Relaxed crystal structures

ScZrCu2 (Fm-3m), relaxed in r2SCAN:
{"group": "Fm-3m", "cell": {"a": 6.494}, "sites": [["Zr", "4a", 0, 0, 0], ["Sc", "4b", 0.5, 0.5, 0.5], ["Cu", "8c", 0.25, 0.25, 0.25]]}

ScZrCu2 (P4/mmm), no spin, relaxed in r2SCAN:
{"group": "P4/mmm", "cell": {"a": 3.221, "c": 6.598}, "sites": [["Zr", "1a", 0, 0, 0], ["Sc", "1b", 0, 0, 0.5], ["Cu", "2h", 0.5, 0.5, 0.2528]]}

Sc3ZrCu4 (Im-3m), relaxed in r2SCAN:
{"group": "Im-3m", "cell": {"a": 6.487}, "sites": [["Zr", "2a", 0, 0, 0], ["Sc", "6b", 0, 0.5, 0.5], ["Cu", "8c", 0.25, 0.25, 0.25]]}

Zr2TiCu3 (R-3m), relaxed in r2SCAN:
{"group": "R-3m", "cell": {"a": 5.158, "c": 12.523}, "sites": [["Ti", "3a", 0, 0, 0], ["Zr", "6c", 0, 0, 0.3695], ["Cu", "9d", 0.5, 0, 0.5]]}

Zr3Cu4Zn (Im-3m), relaxed in r2SCAN:
{"group": "Im-3m", "cell": {"a": 6.395}, "sites": [["Zn", "2a", 0, 0, 0], ["Zr", "6b", 0, 0.5, 0.5], ["Cu", "8c", 0.25, 0.25, 0.25]]}

Zr3Cu4Zn (P4/mmm), no spin, relaxed in r2SCAN:
{"group": "P4/mmm", "cell": {"a": 4.374, "c": 6.702}, "sites": [["Zn", "1a", 0, 0, 0], ["Zr", "1c", 0.5, 0.5, 0], ["Zr", "1b", 0, 0, 0.5], ["Zr", "1d", 0.5, 0.5, 0.5], ["Cu", "4i", 0, 0.5, 0.2272]]}

Cu2ZrIn (Fm-3m), relaxed in PBE:
{"group": "Fm-3m", "cell": {"a": 6.441}, "sites": [["Zr", "4a", 0, 0, 0], ["In", "4b", 0.5, 0.5, 0.5], ["Cu", "8c", 0.25, 0.25, 0.25]]}

Cu2ZrGa (Fm-3m), relaxed in PBE:
{"group": "Fm-3m", "cell": {"a": 6.238}, "sites": [["Zr", "4a", 0, 0, 0], ["Ga", "4b", 0.5, 0.5, 0.5], ["Cu", "8c", 0.25, 0.25, 0.25]]}
